Relaxed surfaces of ZnCu2HfS4 (I-42m)

Miller indices refer to the conventional cell with roughly a = 5.5 Å, c = 10.8 Å. A slab's termination, or an adsorbate's site, needn't be the most stable one. Unless it was free, the lattice is the bulk crystal's, which may come from another functional.

A (001) slab (6 Cu, 3 Hf, 12 S and 3 Zn atoms), relaxed in r2SCAN:
24
Lattice="5.451 0 0 0 5.451 0 0 0 30.9245" pbc="T T F"
S 3.935 1.238 8.727
Cu 0 2.726 8.739
S 1.516 4.213 8.727
Zn 2.726 2.726 10.116
Hf 0 0 10.151
S 1.392 1.402 11.547
S 4.059 4.049 11.547
Cu 2.726 0 12.797
Cu 0 2.726 12.82
S 4.116 1.33 14.077
S 1.335 4.121 14.077
Zn 0 0 15.462
Hf 2.726 2.726 15.462
S 1.335 1.33 16.847
S 4.116 4.121 16.847
Cu 2.726 0 18.127
Cu 0 2.726 18.104
S 4.059 1.402 19.377
S 1.392 4.049 19.377
Hf 0 0 20.773
Zn 2.726 2.726 20.808
S 1.516 1.238 22.197
Cu 0 2.726 22.186
S 3.935 4.213 22.197

A (001) slab (6 Cu, 3 Hf, 12 S and 3 Zn atoms), relaxed in r2SCAN with the first 8 atoms held:
24
Lattice="5.451 0 0 0 5.451 0 0 0 29.6569" pbc="T T F"
Cu 2.726 0 12.808
Cu 0 2.726 12.808
S 4.058 1.393 14.076
S 1.393 4.058 14.076
Hf 0 0 15.462
Zn 2.726 2.726 15.462
S 1.393 1.393 16.849
S 4.058 4.058 16.849
Cu 2.726 0 8.12
Cu 0 2.726 8.12
S 4.259 1.192 8.781
S 1.192 4.259 8.781
Hf 2.726 2.726 9.973
Zn 0 0 10.442
S 1.416 1.416 11.513
S 4.035 4.035 11.513
Cu 2.726 0 18.2
Cu 0 2.726 18.2
S 4.138 1.314 19.4
S 1.314 4.138 19.4
Hf 2.726 2.726 20.84
Zn 0 0 20.969
S 1.366 1.366 22.192
S 4.085 4.085 22.192

A (001) slab with H added as an adsorbate (4 Cu, 1 H, 2 Hf, 8 S and 2 Zn atoms), relaxed in RPBE with the first 11 atoms held:
17
Lattice="5.5552 0 0 0 5.5552 0 0 0 25.8564" pbc="T T F"
S 4.027 1.258 7.52
Cu 0 2.778 7.49
S 1.528 4.297 7.52
Zn 2.778 2.778 8.93
Hf 0 0 8.961
S 1.408 1.413 10.377
S 4.147 4.143 10.377
Cu 2.778 0 11.685
Cu 0 2.778 11.671
S 4.186 1.365 12.98
S 1.369 4.19 12.98
Zn 5.553 5.539 14.383
Hf 2.815 2.758 14.482
S 1.109 1.551 15.784
H 3.865 1.623 15.907
S 4.261 4.153 15.897
Cu 2.927 0.317 15.96

A (001) slab with H added as an adsorbate (4 Cu, 1 H, 2 Hf, 8 S and 2 Zn atoms, net moment 1 μB), relaxed in RPBE with the first 11 atoms held:
17
Lattice="5.5552 0 0 0 5.5552 0 0 0 25.8564" pbc="T T F"
S 4.027 1.258 7.52
Cu 0 2.778 7.49
S 1.528 4.297 7.52
Zn 2.778 2.778 8.93
Hf 0 0 8.961
S 1.408 1.413 10.377
S 4.147 4.143 10.377
Cu 2.778 0 11.685
Cu 0 2.778 11.671
S 4.186 1.365 12.98
S 1.369 4.19 12.98
Hf 2.777 2.777 14.383
Zn 0 5.554 14.412
S 1.272 1.489 15.803
S 4.282 4.062 15.804
Cu 2.798 0.019 16.443
H 2.876 0.089 17.982

A (001) slab with H added as an adsorbate (4 Cu, 1 H, 2 Hf, 8 S and 2 Zn atoms, net moment 0.3 μB), relaxed in RPBE with the first 11 atoms held:
17
Lattice="5.5552 0 0 0 5.5552 0 0 0 25.8564" pbc="T T F"
S 4.027 1.258 7.52
Cu 0 2.778 7.49
S 1.528 4.297 7.52
Zn 2.778 2.778 8.93
Hf 0 0 8.961
S 1.408 1.413 10.377
S 4.147 4.143 10.377
Cu 2.778 0 11.685
Cu 0 2.778 11.671
S 4.186 1.365 12.98
S 1.369 4.19 12.98
Zn 0.027 0.027 14.337
Hf 2.79 2.785 14.444
S 1.209 1.47 15.842
S 4.369 4.111 15.834
Cu 2.805 0.026 15.867
H 2.893 2.786 16.357

A (001) slab (4 Cu, 2 Hf, 8 S and 2 Zn atoms), relaxed in RPBE with the first 11 atoms held:
16
Lattice="5.5552 0 0 0 5.5552 0 0 0 25.8564" pbc="T T F"
S 4.027 1.258 7.52
Cu 0 2.778 7.49
S 1.528 4.297 7.52
Zn 2.778 2.778 8.93
Hf 0 0 8.961
S 1.408 1.413 10.377
S 4.147 4.143 10.377
Cu 2.778 0 11.685
Cu 0 2.778 11.671
S 4.186 1.365 12.98
S 1.369 4.19 12.98
Hf 2.778 2.778 14.395
Zn 5.551 5.55 14.427
S 1.253 1.514 15.83
S 4.308 4.03 15.842
Cu 2.788 0.001 15.866
